Relaxed surfaces of Ga2S3 (Cc)

Miller indices refer to the conventional cell with roughly a = 6.4 Å, b = 11.1 Å, c = 6.4 Å, beta = 109.3°. A slab's termination, or an adsorbate's site, needn't be the most stable one. Unless it was free, the lattice is the bulk crystal's, which may come from another functional.

A (010) slab (12 Ga and 18 S atoms), relaxed in r2SCAN:
30
Lattice="6.3771 0 0 2.0553 6.0775 0 0 0 29.0548" pbc="T T F"
S 3.244 2.221 6.918
S 7.312 5.286 7.076
Ga 1.384 3.19 7.454
S 6.364 2.205 8.938
Ga 4.136 2.886 8.878
S 4.239 5.246 8.88
Ga 2.059 5.979 8.877
Ga 3.193 0.093 10.758
S 3.13 2.294 10.765
S 7.383 5.238 10.81
S 4.199 5.232 12.607
Ga 6.396 0.083 12.659
S 6.285 2.284 12.688
S 3.209 2.218 14.518
Ga 1.004 2.925 14.492
S 7.425 5.257 14.537
Ga 5.22 5.964 14.562
S 6.36 2.193 16.448
Ga 4.235 3.122 16.396
S 4.124 5.322 16.367
S 3.167 2.199 18.245
Ga 7.409 3.132 18.296
S 7.346 5.332 18.29
S 4.203 5.244 20.117
S 6.4 2.208 20.175
Ga 4.22 2.94 20.178
Ga 8.352 5.925 20.176
Ga 3.545 0.151 21.601
S 3.096 2.247 21.979
S 7.46 5.259 22.137

A (010) slab (12 Ga and 18 S atoms), relaxed in r2SCAN:
30
Lattice="6.3771 0 0 2.0553 6.0775 0 0 0 30.8257" pbc="T T F"
S 5.345 3.669 7.229
S 2.43 1.222 7.781
Ga 4.47 1.891 8.064
Ga 5.214 5.368 8.668
S 7.517 5.986 8.722
Ga 0.17 0.258 10.703
S 6.597 2.471 10.749
S 4.199 5.112 10.749
S 3.39 2.23 12.578
Ga 1.237 3.084 12.596
S 7.573 5.413 12.595
Ga 5.336 5.971 12.603
S 4.271 5.334 14.431
S 6.582 2.25 14.502
Ga 4.439 3.139 14.45
S 3.394 2.25 16.323
Ga 1.25 3.139 16.375
S 7.46 5.334 16.395
S 6.578 2.23 18.248
Ga 4.426 3.084 18.23
S 4.384 5.413 18.23
Ga 2.147 5.971 18.223
Ga 3.358 0.258 20.123
S 3.409 2.471 20.077
S 7.388 5.112 20.076
S 4.328 5.986 22.104
Ga 2.026 5.368 22.158
Ga 1.282 1.891 22.762
S 5.618 1.222 23.044
S 2.157 3.669 23.597

A (110) slab (12 Ga and 18 S atoms), relaxed in r2SCAN with the first 12 atoms held:
30
Lattice="6.3771 0 0 1.0277 6.4028 0 0 0 29.1791" pbc="T T F"
S 6.422 3.544 11.51
S 3.118 5.183 12.319
S 5.279 0.506 13.25
Ga 6.377 2.397 13.54
S 2.206 2.082 14.175
Ga 3.232 4.168 14.271
S 5.358 3.772 15.112
Ga 6.42 5.836 15.17
S 2.169 5.35 15.963
Ga 2.161 1.016 16.248
S 4.367 0.659 16.86
S 1.063 2.298 17.669
S 2.697 0.71 6.912
S 1.071 3.884 7.666
Ga 2.408 5.632 8.033
Ga 4.021 0.598 8.726
S 4.369 4.804 8.991
S 6.271 0.649 9.294
Ga 1.078 2.617 9.492
S 3.041 1.844 10.497
Ga 4.21 3.788 10.967
S 4.278 3.922 18.553
Ga 5.246 5.883 18.796
S 1.116 5.646 19.487
Ga 1.248 1.258 19.579
S 3.336 0.832 20.48
Ga 4.384 2.954 20.524
Ga 1.538 4.202 21.102
S 6.532 2.43 21.338
S 3.364 4.031 22.252

A (130) slab (16 Ga and 24 S atoms), relaxed in r2SCAN with the first 15 atoms held:
40
Lattice="6.3771 0 0 3.083 10.7176 0 0 0 26.7716" pbc="T T F"
Ga 1.071 3.157 11.295
Ga 2.056 6.538 11.361
S 3.197 2.34 11.739
S 5.174 9.562 11.694
S 4.261 5.949 11.754
Ga 5.287 7.708 12.878
Ga 4.217 3.991 13.019
S 6.422 3.376 13.37
S 7.413 6.946 13.41
S 8.362 10.593 13.362
Ga 8.476 8.705 14.49
Ga 6.377 1.369 14.557
S 2.206 0.78 14.95
S 3.118 4.392 14.89
S 4.224 7.888 14.935
S 3.235 10.576 7.018
S 2.796 3.119 8.01
Ga 1.485 1.268 8.185
Ga 3.489 8.88 8.399
S 5.133 7.452 8.481
S 3.397 0.061 8.636
Ga 4.092 2.054 9.526
Ga 6.214 8.89 9.834
S 6.338 1.612 10.04
S 7.251 5.093 10.238
S 8.45 8.53 10.214
Ga 3.305 2.51 16.019
Ga 5.223 9.565 16.167
S 5.433 1.767 16.617
S 7.368 8.846 16.615
S 5.831 5.384 16.859
Ga 6.583 3.426 17.857
Ga 7.043 6.988 17.988
S 4.001 10.046 17.991
S 2.448 2.992 18.104
Ga 4.084 4.72 18.511
S 2.741 6.494 19.043
Ga 4.28 8.161 18.983
S 5.487 3.595 19.803
S 6.112 7.55 19.957
